Relaxed structures from a DFT study of these cases:
- solid Fe(tmeda)(hfac)2; molecular crystal, 2 formula units per primitive cell
- gaseous Fe(tmeda)(hfac)2; 2 formula units per primitive cell

They can include metastable forms, forms that only their symmetry keeps from distorting, and reference structures, such as a clean host or a free molecule. Many lattices were held, and may come from another functional.

The crystal (FeC16H18N2O4F12, net moment 8 μB), relaxed in rev-vdW-DF2 with the lattice free:
{"group": "C2/c", "cell": {"a": 9.106, "b": 14.417, "c": 17.492, "beta": 102.08}, "sites": [["C", "8f", 0.0564, 0.2298, 0.8743], ["C", "8f", 0.0715, 0.4971, 0.3949], ["C", "8f", 0.0822, 0.2428, 0.6043], ["C", "8f", 0.0827, 0.4246, 0.27], ["C", "8f", 0.1575, 0.1499, 0.9114], ["C", "8f", 0.1696, 0.177, 0.3895], ["C", "8f", 0.1813, 0.3129, 0.6373], ["C", "8f", 0.2137, 0.0227, 0.162], ["F", "8f", 0.0548, 0.158, 0.3287], ["F", "8f", 0.1104, 0.1089, 0.9722], ["F", "8f", 0.1309, 0.2549, 0.4255], ["F", "8f", 0.163, 0.082, 0.8572], ["F", "8f", 0.1769, 0.1056, 0.4421], ["F", "8f", 0.1982, 0.321, 0.0613], ["Fe", "4e", 0, 0.3748, 0.75], ["H", "8f", 0.0496, 0.4836, 0.1158], ["H", "8f", 0.0952, 0.4384, 0.929], ["H", "8f", 0.1095, 0.3604, 0.3047], ["H", "8f", 0.1132, 0.1972, 0.5608], ["H", "8f", 0.1323, 0.4394, 0.4294], ["H", "8f", 0.1537, 0.4253, 0.2263], ["H", "8f", 0.1554, 0.0358, 0.6274], ["H", "8f", 0.1735, 0.0296, 0.2166], ["H", "8f", 0.1883, 0.0869, 0.1281], ["N", "8f", 0.122, 0.4923, 0.8203], ["O", "8f", 0.1085, 0.2758, 0.8237], ["O", "8f", 0.1614, 0.3747, 0.6866]]}

A free molecule (16 C, 12 F, 1 Fe, 18 H, 2 N and 4 O atoms, net moment 4 μB), relaxed in rev-vdW-DF2:
53
pbc="F F F"
H -3.173 2.976 -0.923
H -1.836 -3.64 1.778
H 2.488 3.267 0.598
H 1.613 2.662 -0.852
H 0.702 3.102 0.609
H 0.85 1.78 2.6
H 2.641 1.935 2.585
H 1.858 0.312 2.639
H 2.898 -2.554 -1.517
H 2.42 -2.128 0.164
H 1.225 -2.847 -0.938
H 0.377 -1.618 -2.81
H 2.052 -1.313 -3.385
H 0.91 0.055 -3.112
H 3.837 1.275 0.303
H 3.158 -0.264 0.88
H 3.719 -0.275 -1.593
H 2.522 1.016 -1.849
F -1.522 1.667 -3.991
F -2.631 3.391 -3.2
F -0.436 3.446 -3.298
F -2.803 2.702 2.758
F -3.985 0.983 2.066
F -4.299 2.966 1.17
F 0.337 -1.824 4.194
F -0.495 -3.805 3.734
F 1.55 -3.298 3.108
F -2.769 -3.439 -1.807
F -4.054 -2.048 -0.694
F -3.547 -4.004 0.169
O -0.341 1.295 -1.503
O -1.362 0.996 1.064
O 0.507 -1.273 1.474
O -1.335 -1.353 -0.604
C -2.341 2.326 -0.667
C -1.326 -2.812 1.293
C -1.384 2.028 -1.638
C -2.262 1.784 0.625
C -0.213 -2.24 1.91
C -1.813 -2.323 0.07
C -1.511 2.639 -3.036
C -3.35 2.115 1.653
C 0.282 -2.801 3.246
C -3.055 -2.963 -0.56
C 1.636 2.655 0.244
C 1.782 1.328 2.236
C 2.083 -2.162 -0.878
C 1.23 -0.929 -2.75
C 2.957 0.604 0.234
C 2.77 0.154 -1.211
N 1.745 1.275 0.76
N 1.665 -0.824 -1.342
Fe 0.028 0.004 -0.005

A free molecule (16 C, 12 F, 1 Fe, 18 H, 2 N and 4 O atoms, net moment 4 μB), relaxed in rev-vdW-DF2:
53
pbc="F F F"
H 3.305 -0.345 -3.02
H -2.924 3.26 -0.992
H 2.863 -1.414 2.602
H 2.085 -2.135 1.149
H 3.005 -0.621 0.999
H 2.187 1.417 1.957
H 2.029 0.618 3.559
H 0.621 1.454 2.805
H -2.395 -0.231 2.107
H -3.149 -0.48 0.516
H -3.278 -1.76 1.766
H -0.83 -3.052 -0.607
H -2.276 -2.097 -1.021
H -2.39 -3.376 0.236
H 0.662 -1.66 3.584
H -0.563 -0.442 3.161
H -1.247 -2.81 2.567
H 0.125 -2.902 1.439
F 1.023 -3.293 -3.074
F 3.078 -2.658 -3.526
F 2.625 -3.642 -1.612
F 3.905 2.629 -1.013
F 2.334 3.228 -2.426
F 3.978 1.936 -3.098
F -0.927 4.029 2.061
F -2.844 4.442 1.07
F -2.722 2.9 2.633
F -1.715 1.493 -4.072
F -3.374 2.681 -3.256
F -3.498 0.486 -3.274
O 0.943 -1.5 -0.953
O 1.449 1.226 -0.731
O -0.949 1.455 1.015
O -1.232 0.438 -1.558
C 2.554 -0.269 -2.238
C -2.271 2.43 -0.736
C 1.843 -1.409 -1.861
C 2.31 0.976 -1.636
C -1.717 2.366 0.543
C -1.993 1.449 -1.701
C 2.15 -2.749 -2.536
C 3.137 2.196 -2.058
C -2.058 3.451 1.569
C -2.648 1.541 -3.084
C 2.334 -1.194 1.654
C 1.51 0.846 2.607
C -2.619 -0.98 1.338
C -1.739 -2.594 -0.201
C 0.149 -1.164 2.735
C -0.591 -2.208 1.906
N 1.118 -0.399 1.916
N -1.377 -1.586 0.816
Fe 0.002 0.019 -0.026
